Relaxed structures: Mn2ZnC

The amount of N in Mn2ZnC was varied, by putting it in place of one C atom in cells of 32 and 16 atoms. In each cell the atoms and the lattice relaxed.

N substituting for C in Mn2ZnC (P63/mmc), 12.5% N, spin-polarized, relaxed in PBEsol:
{"group": "P-3m1", "cell": {"a": 5.634, "c": 12.415}, "sites": [["C", "1b", 0, 0, 0.5], ["C", "3e", 0, 0.5, 0], ["C", "3f", 0, 0.5, 0.5], ["Mn", "2d", "1/3", "2/3", 0.0834], ["Mn", "2d", "1/3", "2/3", 0.4165], ["Mn", "6i", 0.1658, 0.3316, 0.9169], ["Mn", "6i", 0.1668, 0.3335, 0.5834], ["N", "1a", 0, 0, 0], ["Zn", "2d", "1/3", "2/3", 0.7506], ["Zn", "6i", 0.1667, 0.3334, 0.2501]]}

N substituting for C in Mn2ZnC (P63/mmc), 25% N, spin-polarized, relaxed in PBEsol:
16
Lattice="2.8056 0 0 -1.4028 2.4297 0 0 0 24.9242" pbc="T T T"
N 0 0 0
Mn 1.403 0.81 1.039
Zn 0 1.62 3.117
Mn 1.403 0.81 5.186
C 0 0 6.23
Mn 0 1.62 7.27
Zn 1.403 0.81 9.347
Mn 0 1.62 11.422
C 0 0 12.462
Mn 1.403 0.81 13.502
Zn 0 1.62 15.578
Mn 1.403 0.81 17.655
C 0 0 18.694
Mn 0 1.62 19.738
Zn 1.403 0.81 21.808
Mn 0 1.62 23.886
